Relaxed structures: Im-3m Na(110) on P63/mmc Tc(0001)

8 cells of Na(110) on 15 of Tc(0001), with [1-11] along [5-4-10]; the film is strained by +0.0% and −2.0% in the plane and +1.0% along its normal. The learned potential PET-MAD placed the film on the substrate, for up to three pairs of terminations. DFT then relaxed up to 6 Å on each side of the interface, with the rest of the substrate held and the rest of the film rigid, and the same atoms of each slab alone.

The interface (Na32Tc90), relaxed in r2SCAN+rVV10:
122
Lattice="-1.3667 7.1014 0 -13.6666 0 0 0 0 35.84" pbc="T T F"
Tc -13.661 1.581 6.688
Tc -10.928 1.581 6.688
Tc -8.195 1.581 6.688
Tc -5.462 1.581 6.688
Tc -2.728 1.581 6.688
Tc -12.295 3.948 6.688
Tc -9.562 3.948 6.688
Tc -6.828 3.948 6.688
Tc -4.095 3.948 6.688
Tc -1.361 3.948 6.688
Tc -13.661 6.315 6.688
Tc -10.928 6.315 6.688
Tc -8.195 6.315 6.688
Tc -5.462 6.315 6.688
Tc -2.728 6.315 6.688
Tc -12.294 0.795 8.786
Tc -9.561 0.795 8.786
Tc -6.828 0.795 8.786
Tc -4.094 0.795 8.786
Tc -1.361 0.795 8.786
Tc -13.661 3.162 8.786
Tc -10.928 3.162 8.786
Tc -8.194 3.162 8.786
Tc -5.461 3.162 8.786
Tc -2.728 3.162 8.786
Tc -12.294 5.529 8.786
Tc -9.561 5.529 8.786
Tc -6.828 5.529 8.786
Tc -4.094 5.529 8.786
Tc -1.361 5.529 8.786
Tc -13.666 1.576 10.994
Tc -10.932 1.576 10.994
Tc -8.199 1.576 10.994
Tc -5.466 1.576 10.994
Tc -2.732 1.576 10.994
Tc -12.299 3.943 10.994
Tc -9.566 3.943 10.994
Tc -6.832 3.943 10.994
Tc -4.099 3.943 10.994
Tc -1.366 3.943 10.994
Tc -13.666 6.311 10.994
Tc -10.932 6.311 10.994
Tc -8.199 6.311 10.994
Tc -5.466 6.311 10.994
Tc -2.732 6.311 10.994
Tc -12.279 0.797 13.106
Tc -9.543 0.797 13.104
Tc -6.812 0.797 13.101
Tc -4.074 0.795 13.105
Tc -1.34 0.795 13.105
Tc -13.645 3.163 13.104
Tc -10.909 3.162 13.101
Tc -8.175 3.164 13.104
Tc -5.441 3.163 13.106
Tc -2.711 3.165 13.106
Tc -12.274 5.53 13.104
Tc -9.543 5.532 13.106
Tc -6.81 5.532 13.104
Tc -4.081 5.531 13.102
Tc -1.341 5.527 13.103
Tc -13.713 1.608 15.403
Tc -10.986 1.595 15.395
Tc -8.251 1.603 15.4
Tc -5.517 1.6 15.379
Tc -2.785 1.614 15.386
Tc -12.357 3.97 15.389
Tc -9.612 3.974 15.383
Tc -6.886 3.975 15.385
Tc -4.145 3.972 15.403
Tc -1.417 3.963 15.402
Tc -13.711 6.348 15.388
Tc -10.985 6.34 15.394
Tc -8.249 6.335 15.395
Tc -5.515 6.335 15.409
Tc -2.791 6.332 15.374
Tc -1.429 0.787 17.42
Tc -10.941 3.172 17.421
Tc -5.541 3.188 17.425
Tc -1.387 5.573 17.417
Tc -12.351 0.831 17.483
Tc -9.6 0.818 17.467
Tc -6.84 0.785 17.452
Tc -4.137 0.838 17.45
Tc -13.707 3.181 17.489
Tc -8.242 3.18 17.462
Tc -2.756 3.175 17.485
Tc -12.347 5.519 17.454
Tc -6.857 5.542 17.467
Tc -4.12 5.523 17.484
Tc -9.638 5.571 17.451
Na -0.964 1.438 20.232
Na -7.86 1.479 20.212
Na -4.643 3.086 20.221
Na -11.692 3.311 20.236
Na -1.688 4.915 20.237
Na -8.494 4.979 20.195
Na -5.401 6.631 20.211
Na -12.306 6.872 20.2
Na -5.931 0.531 23.257
Na -12.776 0.557 23.284
Na -9.711 2.341 23.268
Na -2.846 2.293 23.293
Na -13.464 4.112 23.301
Na -6.615 4.078 23.257
Na -3.538 5.844 23.283
Na -10.386 5.891 23.258
Na -7.814 1.435 26.277
Na -0.981 1.435 26.277
Na -11.573 3.21 26.277
Na -4.739 3.21 26.277
Na -8.498 4.986 26.277
Na -1.664 4.986 26.277
Na -12.256 6.761 26.277
Na -5.423 6.761 26.277
Na -12.768 0.551 29.261
Na -5.935 0.551 29.261
Na -9.693 2.326 29.261
Na -2.86 2.326 29.261
Na -13.451 4.102 29.261
Na -6.618 4.102 29.261
Na -10.377 5.877 29.261
Na -3.543 5.877 29.261

The strained slab of Im-3m Na(110) alone (Na32), relaxed in r2SCAN+rVV10:
32
Lattice="-1.3667 7.1014 0 -13.6666 0 0 0 0 22.4" pbc="T T F"
Na -7.805 1.442 6.723
Na -0.971 1.442 6.723
Na -11.563 3.217 6.723
Na -4.73 3.217 6.723
Na -8.488 4.992 6.723
Na -1.655 4.992 6.723
Na -12.246 6.768 6.723
Na -5.413 6.768 6.723
Na -12.759 0.554 9.71
Na -5.926 0.554 9.71
Na -9.684 2.329 9.71
Na -2.851 2.329 9.71
Na -13.442 4.105 9.71
Na -6.609 4.105 9.71
Na -10.367 5.88 9.71
Na -3.534 5.88 9.71
Na -7.804 1.436 12.693
Na -0.97 1.436 12.693
Na -11.562 3.212 12.693
Na -4.729 3.212 12.693
Na -8.487 4.987 12.693
Na -1.654 4.987 12.693
Na -12.245 6.762 12.693
Na -5.412 6.762 12.693
Na -12.758 0.553 15.677
Na -5.924 0.553 15.677
Na -9.683 2.328 15.677
Na -2.849 2.328 15.677
Na -13.441 4.103 15.677
Na -6.608 4.103 15.677
Na -10.366 5.879 15.677
Na -3.533 5.879 15.677
